Relaxed structures from a DFT study of Ni(CH3C(O)CC(CH3)O)(acac) adsorbed on Al/Ni-terminated NiAl(110)

They can include metastable forms and reference structures, such as a clean host or a free molecule. Learned potentials proposed many of the starting structures, and made any amorphous part.

A slab (Al56C10H13Ni57O4), relaxed in rev-vdW-DF2 with the first 56 atoms held:
140
Lattice="14.112 0 0 -4.704 11.6418 0 0 0 25" pbc="T T F"
Ni 0 0 6
Ni 7.056 0 6
Al 4.704 0.832 6
Al 11.76 0.832 6
Ni 2.352 1.663 6
Ni 9.408 1.663 6
Al 0 2.495 6
Al 7.056 2.495 6
Ni 4.704 3.326 6
Ni 11.76 3.326 6
Al 2.352 4.158 6
Al 9.408 4.158 6
Ni 0 4.989 6
Ni 7.056 4.989 6
Al -2.352 5.821 6
Al 4.704 5.821 6
Ni 2.352 6.652 6
Ni 9.408 6.652 6
Al 0 7.484 6
Al 7.056 7.484 6
Ni -2.352 8.316 6
Ni 4.704 8.316 6
Al 2.352 9.147 6
Al 9.408 9.147 6
Ni 0 9.979 6
Ni 7.056 9.979 6
Al -2.352 10.81 6
Al 4.704 10.81 6
Ni 3.528 0 8.037
Ni 10.584 0 8.037
Al 1.176 0.832 8.037
Al 8.232 0.832 8.037
Ni 5.88 1.663 8.037
Ni 12.936 1.663 8.037
Al 3.528 2.495 8.037
Al 10.584 2.495 8.037
Ni 1.176 3.326 8.037
Ni 8.232 3.326 8.037
Al -1.176 4.158 8.037
Al 5.88 4.158 8.037
Ni 3.528 4.989 8.037
Ni 10.584 4.989 8.037
Al 1.176 5.821 8.037
Al 8.232 5.821 8.037
Ni -1.176 6.652 8.037
Ni 5.88 6.652 8.037
Al 3.528 7.484 8.037
Al 10.584 7.484 8.037
Ni 1.176 8.316 8.037
Ni 8.232 8.316 8.037
Al -1.176 9.147 8.037
Al 5.88 9.147 8.037
Ni -3.528 9.979 8.037
Ni 3.528 9.979 8.037
Al 1.176 10.81 8.037
Al 8.232 10.81 8.037
Al 4.68 0.814 10.043
Ni 9.398 1.687 10.049
Al -0.016 2.478 10.039
Ni 11.769 3.33 10.034
Al 9.433 4.186 10.027
Ni -0.01 4.975 10.035
Al 4.719 5.824 10.042
Ni 2.347 6.645 10.008
Ni 9.423 6.673 10.028
Al -0.018 7.459 10.035
Ni -2.352 8.317 10.036
Ni 4.726 8.323 10.015
Ni 7.065 9.984 10.04
Al -2.366 10.8 10.049
Al 4.716 10.834 10.039
Ni 9.402 11.639 10.04
Al 11.758 0.838 10.061
Ni 2.349 1.668 10.086
Al 2.348 4.155 10.074
Ni 7.052 4.965 10.091
Al -2.347 5.826 10.058
Al 7.077 7.489 10.055
Al 2.359 9.138 10.088
Al 9.413 9.154 10.067
Ni 0.002 9.96 10.068
Ni 2.331 11.637 10.14
Al 7.026 2.478 10.181
Ni 4.706 3.308 10.18
Ni 1.088 3.304 11.947
Ni 3.562 5.045 11.935
Ni 5.895 6.683 11.949
Ni 1.116 8.205 11.938
Ni 3.63 10.011 11.937
Ni 10.597 0.009 11.98
Ni 12.933 1.661 11.988
Ni 8.393 3.451 11.971
Ni 10.621 5.014 11.987
Ni -1.176 6.63 11.99
Ni 8.248 8.341 11.993
Ni -3.521 9.98 12
Ni -1.234 11.586 11.965
Ni 5.599 1.482 12.116
Al 3.524 7.509 12.149
Al 1.142 0.813 12.197
Al 8.261 0.885 12.198
Al 10.628 2.505 12.193
Al -1.189 4.159 12.212
Al 1.193 5.775 12.192
Al 8.276 5.879 12.171
Al 10.594 7.489 12.2
Al -1.199 9.109 12.195
Al 5.905 9.154 12.19
Al 8.234 10.818 12.202
Al 3.41 2.564 12.324
Al 5.925 4.173 12.348
Al 1.179 10.67 12.261
Ni 7.111 2.304 13.757
O 1.68 10.702 14.048
C 5.407 1.208 14.073
O 3.521 2.622 14.174
O 6.102 4.137 14.245
H 5.595 6.76 14.574
C 6.155 0.157 14.708
C 4.402 1.907 14.799
O 8.525 2.654 14.992
C 6.564 4.964 15.159
C 5.678 6.123 15.477
C 8.716 3.726 15.646
H 10.742 4.342 15.567
H 4.66 5.764 15.693
C 7.788 4.802 15.786
C 6.683 0.126 16.115
H 3 11.362 16.072
C 4.207 1.894 16.291
C 10.064 3.862 16.298
H 6.057 6.724 16.311
H 3.235 2.346 16.518
H 10.475 2.873 16.533
H 8.072 5.587 16.487
H 6.711 1.109 16.593
H 4.242 0.88 16.71
H 1.381 11.072 16.727
H 4.992 2.488 16.787
H 10.036 4.493 17.196

A slab (Al56C10H13Ni57O4), relaxed in rev-vdW-DF2 with the first 56 atoms held:
140
Lattice="14.112 0 0 -4.704 11.6418 0 0 0 25" pbc="T T F"
Ni 0 0 6
Ni 7.056 0 6
Al 4.704 0.832 6
Al 11.76 0.832 6
Ni 2.352 1.663 6
Ni 9.408 1.663 6
Al 0 2.495 6
Al 7.056 2.495 6
Ni 4.704 3.326 6
Ni 11.76 3.326 6
Al 2.352 4.158 6
Al 9.408 4.158 6
Ni 0 4.989 6
Ni 7.056 4.989 6
Al -2.352 5.821 6
Al 4.704 5.821 6
Ni 2.352 6.652 6
Ni 9.408 6.652 6
Al 0 7.484 6
Al 7.056 7.484 6
Ni -2.352 8.316 6
Ni 4.704 8.316 6
Al 2.352 9.147 6
Al 9.408 9.147 6
Ni 0 9.979 6
Ni 7.056 9.979 6
Al -2.352 10.81 6
Al 4.704 10.81 6
Ni 3.528 0 8.037
Ni 10.584 0 8.037
Al 1.176 0.832 8.037
Al 8.232 0.832 8.037
Ni 5.88 1.663 8.037
Ni 12.936 1.663 8.037
Al 3.528 2.495 8.037
Al 10.584 2.495 8.037
Ni 1.176 3.326 8.037
Ni 8.232 3.326 8.037
Al -1.176 4.158 8.037
Al 5.88 4.158 8.037
Ni 3.528 4.989 8.037
Ni 10.584 4.989 8.037
Al 1.176 5.821 8.037
Al 8.232 5.821 8.037
Ni -1.176 6.652 8.037
Ni 5.88 6.652 8.037
Al 3.528 7.484 8.037
Al 10.584 7.484 8.037
Ni 1.176 8.316 8.037
Ni 8.232 8.316 8.037
Al -1.176 9.147 8.037
Al 5.88 9.147 8.037
Ni -3.528 9.979 8.037
Ni 3.528 9.979 8.037
Al 1.176 10.81 8.037
Al 8.232 10.81 8.037
Al 4.681 0.814 10.044
Ni 9.398 1.687 10.049
Al -0.015 2.478 10.039
Ni 11.77 3.331 10.034
Al 9.434 4.187 10.025
Ni -0.009 4.976 10.035
Al 4.719 5.824 10.042
Ni 2.347 6.646 10.008
Ni 9.423 6.674 10.028
Al -0.018 7.46 10.036
Ni -2.352 8.318 10.036
Ni 4.725 8.324 10.015
Ni 7.065 9.985 10.04
Al -2.366 10.801 10.05
Al 4.715 10.834 10.039
Ni 9.403 11.64 10.04
Al 11.758 0.838 10.061
Ni 2.349 1.668 10.085
Al 2.348 4.155 10.075
Ni 7.052 4.966 10.09
Al -2.346 5.827 10.058
Al 7.078 7.489 10.054
Al 2.358 9.139 10.087
Al 9.414 9.154 10.067
Ni 0.002 9.961 10.068
Ni 2.331 11.638 10.141
Al 7.026 2.479 10.179
Ni 4.706 3.309 10.18
Ni 1.089 3.305 11.947
Ni 3.563 5.045 11.935
Ni 5.895 6.684 11.947
Ni 1.116 8.207 11.939
Ni 3.628 10.011 11.938
Ni 10.596 0.01 11.979
Ni 12.934 1.661 11.987
Ni 8.393 3.452 11.966
Ni 10.622 5.015 11.986
Ni -1.176 6.631 11.991
Ni 8.248 8.341 11.993
Ni -3.521 9.981 12
Ni -1.233 11.587 11.966
Ni 5.601 1.485 12.118
Al 3.523 7.51 12.149
Al 1.143 0.814 12.197
Al 8.26 0.887 12.196
Al 10.628 2.505 12.19
Al -1.188 4.159 12.21
Al 1.193 5.776 12.192
Al 8.277 5.88 12.169
Al 10.594 7.49 12.2
Al -1.199 9.11 12.196
Al 5.904 9.155 12.188
Al 8.234 10.819 12.202
Al 3.411 2.562 12.326
Al 5.927 4.173 12.348
Al 1.179 10.672 12.266
Ni 7.116 2.313 13.758
C 5.415 1.22 14.077
O 1.682 10.711 14.053
O 3.528 2.63 14.175
O 6.105 4.151 14.25
H 5.593 6.773 14.543
C 6.161 0.167 14.712
C 4.416 1.928 14.803
O 8.552 2.687 14.962
C 6.592 4.997 15.135
H 10.771 4.423 15.405
C 5.712 6.157 15.458
C 8.764 3.777 15.579
C 7.837 4.853 15.723
H 4.704 5.801 15.72
C 6.689 0.136 16.119
H 3.001 11.357 16.078
C 10.136 3.939 16.172
C 4.238 1.939 16.297
H 6.119 6.781 16.263
H 10.573 2.959 16.396
H 8.141 5.657 16.394
H 3.276 2.41 16.528
H 6.731 1.121 16.592
H 4.261 0.931 16.73
H 1.377 11.094 16.735
H 5.039 2.526 16.774
H 10.138 4.579 17.063

A slab (Al56C10H13Ni57O4), relaxed in rev-vdW-DF2 with the first 56 atoms held:
140
Lattice="14.112 0 0 -4.704 11.6418 0 0 0 25" pbc="T T F"
Ni 0 0 6
Ni 7.056 0 6
Al 4.704 0.832 6
Al 11.76 0.832 6
Ni 2.352 1.663 6
Ni 9.408 1.663 6
Al 0 2.495 6
Al 7.056 2.495 6
Ni 4.704 3.326 6
Ni 11.76 3.326 6
Al 2.352 4.158 6
Al 9.408 4.158 6
Ni 0 4.989 6
Ni 7.056 4.989 6
Al -2.352 5.821 6
Al 4.704 5.821 6
Ni 2.352 6.652 6
Ni 9.408 6.652 6
Al 0 7.484 6
Al 7.056 7.484 6
Ni -2.352 8.316 6
Ni 4.704 8.316 6
Al 2.352 9.147 6
Al 9.408 9.147 6
Ni 0 9.979 6
Ni 7.056 9.979 6
Al -2.352 10.81 6
Al 4.704 10.81 6
Ni 3.528 0 8.037
Ni 10.584 0 8.037
Al 1.176 0.832 8.037
Al 8.232 0.832 8.037
Ni 5.88 1.663 8.037
Ni 12.936 1.663 8.037
Al 3.528 2.495 8.037
Al 10.584 2.495 8.037
Ni 1.176 3.326 8.037
Ni 8.232 3.326 8.037
Al -1.176 4.158 8.037
Al 5.88 4.158 8.037
Ni 3.528 4.989 8.037
Ni 10.584 4.989 8.037
Al 1.176 5.821 8.037
Al 8.232 5.821 8.037
Ni -1.176 6.652 8.037
Ni 5.88 6.652 8.037
Al 3.528 7.484 8.037
Al 10.584 7.484 8.037
Ni 1.176 8.316 8.037
Ni 8.232 8.316 8.037
Al -1.176 9.147 8.037
Al 5.88 9.147 8.037
Ni -3.528 9.979 8.037
Ni 3.528 9.979 8.037
Al 1.176 10.81 8.037
Al 8.232 10.81 8.037
Ni 0.014 0.03 10.03
Al 4.695 0.819 10.049
Ni 2.36 1.666 10.04
Al 0.042 2.54 10.002
Ni 4.7 3.308 10.037
Ni 0.001 5.018 10.036
Ni 7.051 4.986 10.017
Al 4.673 5.789 10.025
Ni 2.339 6.654 10.037
Ni -2.357 8.331 10.047
Al 2.325 9.138 10.05
Ni -0.018 9.978 10.036
Ni 7.061 0.001 10.091
Al 11.77 0.85 10.073
Al 7.069 2.49 10.071
Ni 11.755 3.332 10.094
Al 2.352 4.161 10.064
Al 9.411 4.165 10.052
Al -2.356 5.837 10.069
Ni 9.405 6.672 10.059
Al -0.011 7.493 10.06
Al 7.063 7.492 10.122
Ni 4.69 8.288 10.061
Al 9.406 9.164 10.079
Ni 7.043 9.978 10.1
Al -2.356 10.818 10.071
Al 4.683 10.801 10.063
Ni 9.427 1.64 10.171
Ni 13.09 1.817 11.88
Ni 5.763 6.532 11.927
Ni 3.518 0.015 11.996
Ni 5.843 1.648 11.957
Ni 8.265 3.341 11.973
Ni 1.18 3.358 11.993
Ni 3.51 4.966 11.993
Ni 10.566 5.005 11.98
Ni -1.175 6.699 11.997
Ni 1.143 8.309 11.995
Ni 3.435 9.931 11.975
Ni -3.531 10.026 12.01
Ni 5.882 11.622 11.968
Ni 8.329 8.392 12.059
Al 1.208 0.863 12.211
Al 3.52 2.5 12.199
Al 5.888 4.12 12.173
Al -1.165 4.247 12.187
Al 1.168 5.829 12.206
Al 8.208 5.82 12.163
Al 3.466 7.446 12.202
Al 10.594 7.501 12.202
Al 5.75 9.085 12.154
Al -1.193 9.173 12.211
Al 1.123 10.797 12.183
Al 8.263 10.94 12.154
Al 8.202 0.845 12.361
Al 10.604 2.519 12.366
O 6.861 8.9 13.598
C 6.757 11.339 13.794
O 11.223 2.054 14.077
Ni 4.869 10.756 14.086
O 8.234 0.624 14.271
C 6.647 10.013 14.413
C 11.658 0.916 14.528
H 6.04 2.204 14.552
O 3.868 9.52 15.127
C 7.247 0.568 15.158
H 1.386 8.14 15.336
C 6.587 1.87 15.456
C 2.729 9.747 15.641
H 13.095 1.927 15.71
H 7.347 2.639 15.659
C 2.118 11.033 15.741
C 12.463 1.031 15.79
C 6.881 9.65 15.854
H 13.093 0.153 15.968
H 7.954 9.439 16.015
H 6.324 8.727 16.07
C 1.989 8.552 16.168
H 5.884 1.795 16.294
H 1.239 11.102 16.381
H 2.695 7.774 16.484
H 6.557 10.431 16.551
H 11.798 1.179 16.656
H 1.302 8.809 16.985
